Relaxed structures: 6H SiC(10-10) on Pbam PbZrO3(011)

2 cells of SiC(10-10) on 1 of PbZrO3(011), with [1-210] along [100]; the film is strained by −4.4% and −4.8% in the plane and +1.8% along its normal. The learned potential PET-MAD placed the film on the substrate, for up to three pairs of terminations. DFT then relaxed up to 6 Å on each side of the interface, with the rest of the substrate held and the rest of the film rigid, and the same atoms of each slab alone.

The strained slab of 6H SiC(10-10) alone (84 C and 84 Si atoms), relaxed in r2SCAN+rVV10:
168
Lattice="5.8805 0 0 0 14.369 0 0 0 33.6" pbc="T T F"
Si 1.059 13.461 7.093
Si 3.999 13.461 7.092
C 2.529 12.454 7.684
C 5.469 12.454 7.684
Si 2.528 10.59 7.78
Si 5.468 10.59 7.78
C 1.056 2.946 8.521
C 3.997 2.946 8.521
C 2.528 6.794 8.457
C 5.468 6.794 8.457
Si 1.057 1.179 8.602
Si 3.997 1.179 8.602
C 1.058 9.84 8.628
C 3.998 9.84 8.628
Si 1.058 7.928 8.781
Si 3.998 7.928 8.781
Si 2.526 3.656 9.237
Si 5.467 3.656 9.237
C 2.527 5.613 9.391
C 5.468 5.613 9.391
C 2.527 0.522 9.503
C 5.467 0.522 9.503
Si 2.528 13.063 9.53
Si 5.468 13.063 9.53
C 1.058 12.448 10.428
C 3.998 12.448 10.428
Si 1.058 10.606 10.475
Si 3.998 10.606 10.475
Si 1.057 5.944 10.555
Si 3.998 5.944 10.555
C 1.057 7.743 10.621
C 3.998 7.743 10.621
C 2.527 3.049 11.188
C 5.468 3.049 11.188
Si 2.527 1.208 11.255
Si 5.467 1.208 11.255
C 2.528 10.131 11.439
C 5.468 10.131 11.439
Si 2.528 8.319 11.472
Si 5.468 8.319 11.472
C 1.057 0.578 12.203
C 3.997 0.578 12.203
Si 1.057 3.523 12.182
Si 3.998 3.523 12.182
Si 1.057 13.108 12.235
Si 3.998 13.108 12.235
C 1.057 5.335 12.275
C 3.998 5.335 12.275
Si 2.527 5.924 13.183
Si 5.468 5.924 13.183
C 2.527 7.744 13.195
C 5.467 7.744 13.195
Si 2.529 10.714 13.213
Si 5.469 10.714 13.213
C 2.527 12.536 13.193
C 5.468 12.536 13.193
Si 1.057 1.136 14.019
Si 3.997 1.136 14.019
C 1.057 2.961 14.002
C 3.998 2.961 14.002
Si 1.057 8.322 14.131
Si 3.997 8.322 14.131
C 1.058 10.146 14.15
C 3.998 10.146 14.15
Si 2.528 3.53 14.939
Si 5.468 3.53 14.939
C 2.526 0.559 14.955
C 5.466 0.559 14.955
C 2.527 5.351 14.958
C 5.467 5.351 14.958
Si 2.528 13.108 14.968
Si 5.468 13.108 14.968
Si 1.057 5.924 15.893
Si 3.998 5.924 15.893
C 1.057 7.744 15.905
C 3.997 7.744 15.905
Si 1.059 10.714 15.922
Si 3.999 10.714 15.922
C 1.057 12.536 15.902
C 3.997 12.536 15.902
Si 2.527 1.136 16.729
Si 5.467 1.136 16.729
C 2.527 2.961 16.711
C 5.468 2.961 16.711
Si 2.527 8.322 16.84
Si 5.468 8.322 16.84
C 2.528 10.146 16.859
C 5.468 10.146 16.859
Si 1.058 3.53 17.648
Si 3.998 3.53 17.648
C 1.056 0.559 17.665
C 3.996 0.559 17.665
C 1.057 5.351 17.668
C 3.997 5.351 17.668
Si 1.058 13.108 17.677
Si 3.998 13.108 17.677
Si 2.527 5.924 18.602
Si 5.468 5.924 18.602
C 2.527 7.744 18.614
C 5.467 7.744 18.614
Si 2.529 10.714 18.631
Si 5.469 10.714 18.631
C 2.527 12.536 18.612
C 5.468 12.536 18.612
Si 1.057 1.136 19.438
Si 3.997 1.136 19.438
C 1.057 2.961 19.42
C 3.998 2.961 19.42
Si 1.057 8.322 19.549
Si 3.997 8.322 19.549
C 1.058 10.146 19.568
C 3.998 10.146 19.568
C 2.526 0.559 20.374
C 5.466 0.559 20.374
Si 2.528 3.53 20.357
Si 5.468 3.53 20.357
C 2.527 5.351 20.377
C 5.467 5.351 20.377
Si 2.528 13.108 20.386
Si 5.468 13.108 20.386
Si 1.057 5.936 21.318
Si 3.997 5.936 21.318
C 1.057 12.523 21.297
C 3.997 12.523 21.297
C 1.057 7.763 21.357
C 3.997 7.763 21.357
Si 1.059 10.704 21.393
Si 3.999 10.704 21.393
Si 2.525 1.116 22.103
Si 5.465 1.116 22.103
C 2.526 2.94 22.141
C 5.466 2.94 22.141
Si 2.527 8.398 22.299
Si 5.467 8.398 22.299
C 2.529 10.226 22.373
C 5.469 10.226 22.373
C 1.056 0.557 22.962
C 3.996 0.557 22.962
Si 1.058 13.115 23.031
Si 3.998 13.115 23.031
Si 1.056 3.45 23.062
Si 3.996 3.45 23.062
C 1.056 5.28 23.124
C 3.997 5.28 23.124
Si 2.526 5.902 24
Si 5.467 5.902 24
C 2.526 7.712 24.053
C 5.467 7.712 24.053
C 2.527 12.775 24.163
C 5.467 12.775 24.163
Si 2.528 10.849 24.364
Si 5.468 10.849 24.364
Si 1.056 0.675 24.813
Si 3.996 0.675 24.813
C 1.053 2.641 25.043
C 3.993 2.641 25.043
Si 1.057 8.359 24.971
Si 3.997 8.359 24.971
C 1.058 10.124 25.044
C 3.998 10.124 25.044
C 2.527 13.991 25.077
C 5.467 13.991 25.077
Si 2.523 3.496 25.622
Si 5.463 3.496 25.622
C 2.525 5.276 25.862
C 5.465 5.276 25.862
Si 1.052 6.301 26.428
Si 3.992 6.301 26.428

The interface (84 C, 72 O, 24 Pb, 84 Si and 24 Zr atoms), relaxed in r2SCAN+rVV10:
288
Lattice="5.8805 0 0 0 14.369 0 0 0 53.76" pbc="T T F"
O 1.962 10.779 6.63
O 0.887 3.331 6.941
Pb 0.787 1.227 7.374
Pb 1.995 8.685 7.369
O 4.571 1.221 8.046
Zr 1.446 4.715 8.194
O 3.116 5.752 8.246
Zr 1.52 11.809 8.195
O 4.006 8.548 8.282
O 5.697 12.729 8.623
O 0.09 5.978 8.779
O 2.853 13.033 8.943
O 1.382 10.15 9.327
Zr 4.314 6.905 9.47
Zr 4.43 14.151 9.49
Pb 4.3 3.116 9.555
O 1.877 3.508 9.735
Pb 4.558 10.308 9.74
O 0.413 0.813 10.137
O 3.366 1.279 10.576
O 2.672 7.774 10.675
O 5.533 8.262 10.696
O 4.085 5.456 11.096
Zr 1.476 2.117 11.256
Zr 1.469 9.303 11.291
Pb 1.73 5.789 11.404
Pb 1.137 13.052 11.358
O 4.64 13.194 11.45
O 3.015 10.55 11.91
O 0.057 10.751 11.888
O 5.811 3.183 12.129
O 2.872 3.146 12.532
O 1.622 0.632 12.734
Pb 4.649 8.094 12.927
Zr 4.36 11.719 12.946
Pb 4.129 0.967 12.967
Zr 4.46 4.531 12.951
O 1.176 8.431 13.16
O 2.759 5.789 13.501
O 5.699 6.011 13.655
O 0.182 12.675 13.932
O 3.122 12.897 14.086
O 4.705 10.255 14.427
Pb 1.752 3.35 14.62
Zr 1.52 6.967 14.641
Zr 1.42 14.155 14.636
Pb 1.231 10.592 14.66
O 4.259 3.685 14.853
O 2.94 1.213 15.155
O 0 1.095 15.325
O 2.94 8.07 15.627
O 0 7.952 15.797
O 1.319 5.481 16.099
Zr 4.46 2.199 16.311
Pb 4.692 5.816 16.332
Zr 4.36 9.38 16.316
Pb 4.172 12.943 16.292
O 1.764 13.28 16.526
O 0.182 10.638 16.866
O 3.122 10.86 17.02
O 2.759 3.154 17.297
O 5.699 3.377 17.451
O 4.116 0.735 17.792
Pb 1.709 1.071 18.026
Zr 1.52 4.634 18.002
Pb 1.189 8.198 17.986
Zr 1.42 11.816 18.006
O 4.562 8.533 18.218
O 0 6.062 18.521
O 2.94 5.944 18.691
O 0 12.919 18.992
O 2.94 12.801 19.162
O 1.622 10.33 19.465
Pb 4.649 3.423 19.657
Zr 4.36 7.048 19.677
Pb 4.129 10.665 19.697
Zr 4.46 14.229 19.681
O 1.176 3.759 19.891
O 2.759 1.118 20.232
O 5.699 1.34 20.386
O 0.182 8.003 20.663
O 3.122 8.225 20.817
O 4.705 5.584 21.157
Zr 1.52 2.295 21.372
Pb 1.231 5.92 21.391
Zr 1.42 9.483 21.367
Pb 1.752 13.047 21.351
O 4.32 13.339 21.539
O 5.838 10.76 21.967
O 2.909 10.924 21.967
O 3.024 3.357 22.279
O 5.838 3.289 22.446
O 1.252 0.728 22.75
Pb 4.574 1.293 22.879
Zr 4.475 11.877 22.912
Pb 4.222 8.076 22.989
Zr 4.421 4.637 23.14
O 1.722 8.69 23.29
O 0.077 6.125 23.57
O 3.045 6.218 23.65
O 3.045 13.132 24.015
O 0.036 12.823 24.094
Zr 1.383 0.004 24.65
Zr 1.446 7.036 24.747
Pb 1.584 10.377 24.916
O 4.216 10.786 24.859
O 4.46 3.797 25.017
O 2.763 1.409 25.069
O 5.517 0.989 25.274
O 0.007 8.42 25.487
O 2.854 8.491 25.85
Pb 4.347 13.034 25.773
Zr 4.106 2.233 26.159
Zr 4.505 9.507 26.323
O 1.525 5.917 26.395
O 1.836 13.219 26.46
Pb 1.087 3.727 26.653
O 0.2 10.468 27.464
O 3.425 3.924 27.666
Pb 3.345 6.344 27.695
Si 1.917 13.736 28.016
C 1.989 1.163 28.103
C 4.882 1.159 28.156
Si 4.866 13.784 28.366
Si 3.424 11.077 28.822
Si 0.424 11.135 28.935
Si 0.526 1.758 28.975
C 0.517 3.586 28.995
C 0.485 12.988 28.972
C 3.369 12.978 28.965
Si 3.392 1.682 29.079
C 3.444 3.528 29.087
Si 1.94 4.175 29.934
Si 4.959 4.189 29.9
C 1.929 10.57 29.858
C 2.018 6.013 29.987
C 4.875 10.585 29.955
C 4.91 6.016 30.055
Si 4.901 8.81 30.248
Si 1.951 8.843 30.272
C 0.49 1.103 30.786
C 3.421 1.081 30.843
Si 0.484 13.647 30.776
Si 3.402 13.62 30.775
Si 0.524 6.452 30.916
Si 3.45 6.437 30.991
C 0.494 8.27 31.069
C 3.423 8.266 31.059
Si 1.947 1.686 31.731
Si 4.905 1.687 31.718
C 1.965 3.518 31.734
C 4.902 3.519 31.721
Si 1.942 11.215 31.741
C 1.941 13.027 31.716
C 4.888 13.042 31.712
Si 4.885 11.226 31.757
Si 0.49 4.056 32.685
Si 3.436 4.054 32.685
C 0.504 5.877 32.724
C 0.477 10.664 32.708
C 3.415 10.665 32.703
C 3.433 5.874 32.763
Si 0.487 8.859 32.826
Si 3.424 8.861 32.824
C 1.952 1.093 33.515
C 4.897 1.101 33.51
Si 1.952 13.637 33.524
Si 4.892 13.645 33.52
Si 1.96 6.434 33.664
Si 4.912 6.434 33.656
C 1.957 8.266 33.703
C 4.896 8.268 33.699
Si 0.484 1.664 34.461
Si 3.424 1.664 34.461
C 0.483 3.486 34.481
C 3.424 3.486 34.481
Si 0.484 11.243 34.49
Si 3.424 11.243 34.49
C 0.482 13.063 34.478
C 3.423 13.063 34.478
Si 1.954 4.058 35.416
Si 4.894 4.058 35.416
C 1.953 5.879 35.428
C 4.894 5.879 35.428
Si 1.955 8.849 35.445
Si 4.895 8.849 35.445
C 1.954 10.67 35.425
C 4.894 10.67 35.425
C 0.484 1.096 36.234
C 3.424 1.096 36.234
Si 0.483 13.64 36.251
Si 3.424 13.64 36.251
Si 0.483 6.456 36.363
Si 3.424 6.456 36.363
C 0.484 8.28 36.382
C 3.425 8.28 36.382
Si 1.954 1.664 37.171
Si 4.894 1.664 37.171
C 1.954 3.486 37.19
C 4.894 3.486 37.19
Si 1.954 11.243 37.2
Si 4.894 11.243 37.2
C 1.953 13.063 37.187
C 4.893 13.063 37.187
Si 0.484 4.058 38.125
Si 3.424 4.058 38.125
C 0.483 5.879 38.137
C 3.423 5.879 38.137
C 0.483 10.67 38.134
C 3.424 10.67 38.134
Si 0.485 8.849 38.154
Si 3.425 8.849 38.154
C 1.954 1.096 38.943
C 4.894 1.096 38.943
Si 1.954 13.64 38.961
Si 4.894 13.64 38.961
Si 1.954 6.456 39.072
Si 4.894 6.456 39.072
C 1.954 8.28 39.091
C 4.895 8.28 39.091
Si 0.484 1.664 39.88
Si 3.424 1.664 39.88
C 0.483 3.486 39.9
C 3.424 3.486 39.9
Si 0.484 11.243 39.909
Si 3.424 11.243 39.909
C 0.482 13.063 39.897
C 3.423 13.063 39.897
Si 1.954 4.058 40.834
Si 4.894 4.058 40.834
C 1.953 5.879 40.846
C 4.894 5.879 40.846
C 1.954 10.67 40.844
C 4.894 10.67 40.844
Si 1.955 8.849 40.863
Si 4.895 8.849 40.863
C 0.482 1.086 41.603
C 3.422 1.086 41.603
Si 0.482 13.624 41.637
Si 3.422 13.624 41.637
Si 0.484 6.462 41.814
Si 3.424 6.462 41.814
C 0.484 8.29 41.84
C 3.424 8.29 41.84
Si 1.952 1.663 42.494
Si 4.892 1.663 42.494
C 1.952 13.051 42.523
C 4.892 13.051 42.523
C 1.952 3.476 42.606
C 4.893 3.476 42.606
Si 1.953 11.237 42.652
Si 4.893 11.237 42.652
Si 0.482 3.976 43.578
Si 3.422 3.976 43.578
C 0.483 5.812 43.632
C 3.424 5.812 43.632
C 0.482 10.743 43.621
C 3.423 10.743 43.621
Si 0.483 8.908 43.662
Si 3.423 8.908 43.662
C 1.953 1.06 44.187
C 4.893 1.06 44.187
Si 1.952 13.614 44.274
Si 4.892 13.614 44.274
Si 1.954 6.473 44.521
Si 4.894 6.473 44.521
C 1.953 8.285 44.578
C 4.893 8.285 44.578
Si 0.482 1.31 45.166
Si 3.422 1.31 45.166
C 0.481 13.307 45.256
C 3.422 13.307 45.256
C 0.481 3.22 45.399
C 3.421 3.22 45.399
Si 0.48 11.495 45.592
Si 3.42 11.495 45.592
Si 1.952 3.863 46.241
Si 4.892 3.863 46.241
C 1.949 10.75 46.252
C 4.889 10.75 46.252
C 1.953 5.681 46.396
C 4.893 5.681 46.396
Si 1.953 8.977 46.472
Si 4.893 8.977 46.472
Si 0.484 6.534 47.03
Si 3.424 6.534 47.03
C 0.483 8.224 47.167
C 3.423 8.224 47.167

The strained slab of 6H SiC(10-10) alone (84 C and 84 Si atoms), relaxed in r2SCAN+rVV10:
168
Lattice="5.8805 0 0 0 14.369 0 0 0 33.6" pbc="T T F"
C 1.851 1.002 7.261
C 4.791 0.989 7.276
Si 1.851 13.676 7.432
Si 4.791 13.659 7.437
Si 0.382 1.72 7.992
Si 3.319 1.721 7.992
Si 0.531 10.967 8.016
Si 3.17 10.967 8.016
C 0.383 12.826 8.081
C 3.318 12.826 8.081
C 0.397 3.513 8.242
C 3.304 3.514 8.241
C 4.791 10.148 8.489
Si 4.79 4.31 8.853
Si 1.851 4.187 9.048
C 1.851 6.013 9.247
C 4.791 6.154 9.151
Si 4.791 8.378 9.193
C 1.851 10.419 9.184
Si 1.851 8.586 9.391
C 0.385 1.074 9.882
C 3.317 1.074 9.882
Si 0.389 13.612 9.904
Si 3.312 13.613 9.904
Si 0.386 6.422 10.169
Si 3.315 6.422 10.169
C 0.354 8.233 10.256
C 3.348 8.233 10.256
Si 1.851 1.676 10.82
Si 4.791 1.697 10.783
C 4.791 3.536 10.819
C 1.85 12.985 10.842
C 4.79 12.978 10.807
C 1.851 3.504 10.885
Si 1.851 11.155 10.906
Si 4.791 11.172 10.942
Si 0.378 4.031 11.822
Si 3.323 4.031 11.822
C 0.375 5.843 11.926
C 3.326 5.843 11.926
C 0.378 10.632 11.857
C 3.324 10.632 11.857
Si 0.371 8.817 11.96
Si 3.331 8.817 11.96
C 1.851 1.074 12.633
C 4.791 1.083 12.613
Si 1.85 13.62 12.656
Si 4.79 13.621 12.658
Si 1.851 6.417 12.818
Si 4.791 6.416 12.825
C 1.851 8.25 12.849
C 4.791 8.244 12.864
Si 0.381 1.637 13.604
Si 3.321 1.637 13.604
C 0.38 3.459 13.624
C 3.32 3.459 13.624
Si 0.381 11.216 13.633
Si 3.321 11.216 13.633
C 0.379 13.036 13.621
C 3.32 13.036 13.621
Si 1.85 4.032 14.558
Si 4.791 4.032 14.558
C 1.85 5.852 14.57
C 4.79 5.852 14.57
Si 1.852 8.822 14.588
Si 4.792 8.822 14.588
C 1.85 10.643 14.568
C 4.791 10.643 14.568
C 0.38 1.069 15.377
C 3.321 1.069 15.377
Si 0.38 13.613 15.394
Si 3.32 13.613 15.394
Si 0.38 6.43 15.506
Si 3.32 6.43 15.506
C 0.381 8.254 15.525
C 3.321 8.254 15.525
Si 1.851 1.637 16.314
Si 4.791 1.637 16.314
C 1.85 3.459 16.333
C 4.79 3.459 16.333
Si 1.851 11.216 16.343
Si 4.791 11.216 16.343
C 1.849 13.036 16.33
C 4.79 13.036 16.33
Si 0.38 4.032 17.268
Si 3.321 4.032 17.268
C 0.38 5.852 17.28
C 3.32 5.852 17.28
Si 0.382 8.822 17.297
Si 3.322 8.822 17.297
C 0.38 10.643 17.277
C 3.321 10.643 17.277
C 1.851 1.069 18.086
C 4.791 1.069 18.086
Si 1.85 13.613 18.104
Si 4.79 13.613 18.104
Si 1.85 6.43 18.215
Si 4.79 6.43 18.215
C 1.851 8.254 18.234
C 4.792 8.254 18.234
Si 0.381 1.637 19.023
Si 3.321 1.637 19.023
C 0.38 3.459 19.043
C 3.32 3.459 19.043
C 0.379 13.036 19.04
C 3.32 13.036 19.04
Si 0.381 11.216 19.052
Si 3.321 11.216 19.052
Si 1.85 4.032 19.977
Si 4.791 4.032 19.977
C 1.85 5.852 19.989
C 4.79 5.852 19.989
Si 1.852 8.822 20.006
Si 4.792 8.822 20.006
C 1.85 10.643 19.987
C 4.791 10.643 19.987
C 0.379 1.06 20.745
C 3.319 1.06 20.745
Si 0.379 13.598 20.78
Si 3.319 13.598 20.78
Si 0.38 6.436 20.957
Si 3.321 6.436 20.957
C 0.381 8.263 20.983
C 3.321 8.263 20.983
Si 1.849 1.636 21.637
Si 4.789 1.636 21.637
C 1.849 3.449 21.749
C 4.789 3.449 21.749
C 1.848 13.024 21.666
C 4.788 13.024 21.666
Si 1.85 11.21 21.795
Si 4.79 11.21 21.795
Si 0.379 3.949 22.721
Si 3.319 3.949 22.721
C 0.38 5.785 22.774
C 3.32 5.785 22.774
Si 0.38 8.881 22.805
Si 3.32 8.881 22.805
C 0.379 10.717 22.764
C 3.319 10.717 22.764
C 1.849 1.033 23.33
C 4.79 1.033 23.33
Si 1.849 13.587 23.417
Si 4.789 13.587 23.417
Si 1.85 6.446 23.664
Si 4.791 6.446 23.664
C 1.85 8.258 23.721
C 4.79 8.258 23.721
Si 0.379 1.283 24.309
Si 3.319 1.283 24.309
C 0.378 13.28 24.399
C 3.318 13.28 24.399
C 0.378 3.193 24.542
C 3.318 3.193 24.542
Si 0.376 11.469 24.735
Si 3.317 11.469 24.735
Si 1.848 3.837 25.384
Si 4.789 3.837 25.384
C 1.846 10.723 25.395
C 4.786 10.723 25.395
C 1.85 5.654 25.539
C 4.79 5.654 25.539
Si 1.85 8.95 25.615
Si 4.79 8.95 25.615
Si 0.381 6.508 26.173
Si 3.321 6.508 26.173
C 0.38 8.197 26.31
C 3.32 8.197 26.31

The interface (84 C, 72 O, 24 Pb, 84 Si and 24 Zr atoms), relaxed in r2SCAN+rVV10:
288
Lattice="5.8805 0 0 0 14.369 0 0 0 53.76" pbc="T T F"
O 1.962 10.779 6.956
O 0.887 3.331 7.267
Pb 0.787 1.227 7.7
Pb 1.995 8.685 7.695
O 4.571 1.221 8.373
Zr 1.446 4.715 8.52
Zr 1.52 11.809 8.521
O 3.116 5.752 8.572
O 4.006 8.548 8.608
O 5.697 12.729 8.95
O 0.09 5.978 9.105
O 2.853 13.033 9.269
O 1.382 10.15 9.653
Zr 4.314 6.905 9.796
Zr 4.43 14.151 9.816
Pb 4.3 3.116 9.882
O 1.877 3.508 10.062
Pb 4.558 10.308 10.066
O 0.413 0.813 10.464
O 3.366 1.279 10.902
O 2.672 7.774 11.001
O 5.533 8.262 11.022
O 4.085 5.456 11.422
Zr 1.476 2.117 11.582
Zr 1.469 9.303 11.617
Pb 1.73 5.789 11.73
Pb 1.137 13.052 11.684
O 4.64 13.194 11.776
O 3.015 10.55 12.237
O 0.057 10.751 12.214
O 5.811 3.183 12.455
O 2.872 3.146 12.858
O 1.622 0.632 13.06
Pb 4.129 0.967 13.293
Zr 4.46 4.531 13.277
Pb 4.649 8.094 13.253
Zr 4.36 11.719 13.272
O 1.176 8.431 13.487
O 2.759 5.789 13.827
O 5.699 6.011 13.981
O 0.182 12.675 14.258
O 3.122 12.897 14.412
O 4.705 10.255 14.753
Pb 1.752 3.35 14.947
Zr 1.52 6.967 14.967
Pb 1.231 10.592 14.986
Zr 1.42 14.155 14.962
O 4.259 3.685 15.179
O 2.94 1.213 15.482
O 0 1.095 15.652
O 2.94 8.07 15.953
O 0 7.952 16.123
O 1.319 5.481 16.426
Zr 4.46 2.199 16.637
Zr 4.36 9.38 16.642
Pb 4.172 12.943 16.618
Pb 4.692 5.816 16.658
O 1.764 13.28 16.852
O 0.182 10.638 17.192
O 3.122 10.86 17.347
O 2.759 3.154 17.623
O 5.699 3.377 17.778
O 4.116 0.735 18.118
Zr 1.52 4.634 18.328
Pb 1.189 8.198 18.312
Zr 1.42 11.816 18.333
Pb 1.709 1.071 18.352
O 4.562 8.533 18.544
O 0 6.062 18.847
O 2.94 5.944 19.017
O 0 12.919 19.318
O 2.94 12.801 19.488
O 1.622 10.33 19.791
Pb 4.649 3.423 19.984
Zr 4.36 7.048 20.003
Pb 4.129 10.665 20.023
Zr 4.46 14.229 20.008
O 1.176 3.759 20.217
O 2.759 1.118 20.558
O 5.699 1.34 20.712
O 0.182 8.003 20.989
O 3.122 8.225 21.143
O 4.705 5.584 21.483
Zr 1.52 2.295 21.698
Pb 1.231 5.92 21.717
Zr 1.42 9.483 21.693
Pb 1.752 13.047 21.677
O 4.274 13.391 21.902
O 5.86 10.813 22.334
O 2.915 10.952 22.278
O 2.916 3.413 22.723
O 5.819 3.252 22.789
O 1.248 0.83 23.212
Pb 4.171 8.182 23.318
Zr 4.462 11.901 23.281
Pb 4.677 1.206 23.369
Zr 4.395 4.668 23.412
O 1.776 8.577 23.461
O 0.277 5.829 23.929
O 3.164 6.215 23.951
O 5.822 12.978 24.428
O 2.956 13.098 24.457
Zr 1.535 7.089 25.075
Pb 1.702 10.47 25.132
Zr 1.418 14.329 25.106
Pb 1.169 3.8 25.24
O 4.275 10.836 25.157
O 4.582 3.742 25.395
O 0.044 8.371 25.551
O 5.562 1.068 25.725
O 2.735 1.331 25.818
O 2.96 8.542 25.866
Pb 4.489 12.937 26.259
O 1.615 5.682 26.426
Zr 4.668 9.44 26.595
Zr 4.151 2.224 26.728
O 1.21 13.314 26.992
O 0.535 10.671 27.25
Pb 3.83 6.02 27.44
O 2.872 3.271 28
C 0.871 10.346 28.631
C 3.876 10.363 28.644
Si 0.991 13.559 28.594
C 4.71 0.971 28.766
Si 1.153 8.499 28.77
C 0.307 0.875 28.871
Si 3.611 8.526 28.89
Si 4.051 13.642 29.007
Si 2.571 3.876 29.503
C 2.555 5.669 29.542
Si 2.429 11.047 29.491
C 5.428 5.678 29.619
Si 5.316 10.934 29.636
C 5.479 12.763 29.627
C 2.468 12.962 29.552
Si 5.459 3.981 29.87
Si 1.072 6.245 30.41
Si 0.953 1.464 30.515
Si 4.029 1.467 30.534
C 1.098 3.267 30.462
C 3.968 3.266 30.545
Si 3.953 6.22 30.537
C 3.93 8.036 30.612
C 0.997 8.063 30.555
C 2.483 0.883 31.367
C 5.391 10.448 31.445
C 2.442 10.499 31.364
Si 2.474 13.435 31.431
C 5.432 0.881 31.535
Si 5.413 8.631 31.466
Si 2.457 8.664 31.472
Si 5.442 13.424 31.459
C 1.038 5.688 32.243
Si 1.052 3.876 32.286
Si 3.964 3.865 32.324
C 3.965 5.673 32.312
Si 0.993 11.034 32.362
Si 3.919 11.038 32.359
C 1.023 12.86 32.389
C 3.948 12.867 32.37
Si 2.482 1.445 33.203
C 2.495 3.259 33.216
C 5.451 3.277 33.208
Si 2.488 6.261 33.203
Si 5.447 6.251 33.199
C 2.479 8.085 33.23
C 5.425 8.068 33.232
Si 5.426 1.461 33.261
Si 1.012 8.644 34.15
Si 3.953 8.644 34.15
C 1.012 0.887 34.159
C 3.953 0.887 34.159
C 1.012 10.465 34.162
C 3.952 10.465 34.162
Si 1.014 13.435 34.179
Si 3.954 13.435 34.179
Si 2.482 3.857 34.986
Si 5.423 3.857 34.986
C 2.483 5.682 34.968
C 5.423 5.682 34.968
Si 2.482 11.042 35.097
Si 5.423 11.042 35.097
C 2.483 12.867 35.116
C 5.424 12.867 35.116
Si 1.013 1.46 35.934
Si 3.953 1.46 35.934
C 1.011 3.28 35.921
C 3.952 3.28 35.921
Si 1.013 6.25 35.905
Si 3.953 6.25 35.905
C 1.012 8.072 35.925
C 3.953 8.072 35.925
C 2.483 0.887 36.868
C 5.423 0.887 36.868
Si 2.483 8.644 36.859
Si 5.423 8.644 36.859
C 2.482 10.465 36.871
C 5.423 10.465 36.871
Si 2.484 13.435 36.888
Si 5.424 13.435 36.888
Si 1.012 3.857 37.695
Si 3.953 3.857 37.695
C 1.013 5.682 37.677
C 3.953 5.682 37.677
Si 1.012 11.042 37.806
Si 3.953 11.042 37.806
C 1.013 12.867 37.825
C 3.954 12.867 37.825
Si 2.483 1.46 38.643
Si 5.423 1.46 38.643
C 2.482 3.28 38.631
C 5.422 3.28 38.631
Si 2.483 6.25 38.614
Si 5.423 6.25 38.614
C 2.482 8.072 38.634
C 5.423 8.072 38.634
C 1.012 0.887 39.578
C 3.953 0.887 39.578
Si 1.012 8.644 39.568
Si 3.953 8.644 39.568
C 1.012 10.465 39.58
C 3.952 10.465 39.58
Si 1.014 13.435 39.597
Si 3.954 13.435 39.597
Si 2.482 3.857 40.404
Si 5.423 3.857 40.404
C 2.483 5.682 40.386
C 5.423 5.682 40.386
Si 2.482 11.042 40.516
Si 5.423 11.042 40.516
C 2.483 12.867 40.535
C 5.424 12.867 40.535
C 1.011 3.28 41.34
C 3.952 3.28 41.34
Si 1.013 6.25 41.323
Si 3.953 6.25 41.323
C 1.012 8.072 41.343
C 3.953 8.072 41.343
Si 1.013 1.46 41.352
Si 3.953 1.46 41.352
C 2.483 0.895 42.284
C 5.423 0.895 42.284
Si 2.482 8.637 42.281
Si 5.423 8.637 42.281
C 2.481 10.456 42.285
C 5.421 10.456 42.285
Si 2.483 13.441 42.32
Si 5.423 13.441 42.32
Si 1.012 3.841 43.126
Si 3.952 3.841 43.126
C 1.012 5.673 43.09
C 3.952 5.673 43.09
Si 1.011 11.067 43.194
Si 3.952 11.067 43.194
C 1.012 12.874 43.244
C 3.952 12.874 43.244
Si 2.482 6.246 44.008
Si 5.422 6.246 44.008
Si 2.483 1.47 44.069
Si 5.423 1.47 44.069
C 2.481 3.29 44.055
C 5.421 3.29 44.055
C 2.481 8.065 44.05
C 5.421 8.065 44.05
C 1.012 0.874 44.972
C 3.953 0.874 44.972
Si 1.01 8.611 45.031
Si 3.951 8.611 45.031
C 1.011 10.423 44.985
C 3.951 10.423 44.985
Si 1.012 13.438 45.096
Si 3.953 13.438 45.096
Si 2.481 11.159 45.709
Si 5.421 11.159 45.709
C 2.483 5.649 45.83
C 5.424 5.649 45.83
Si 2.483 3.79 45.926
Si 5.423 3.79 45.926
C 2.483 12.849 45.919
C 5.423 12.849 45.919
Si 1.014 6.432 46.523
Si 3.954 6.432 46.523
C 1.012 3.199 46.717
C 3.952 3.199 46.717
Si 1.001 1.423 46.787
Si 3.941 1.423 46.787
C 1.015 8.157 46.816
C 3.955 8.157 46.816
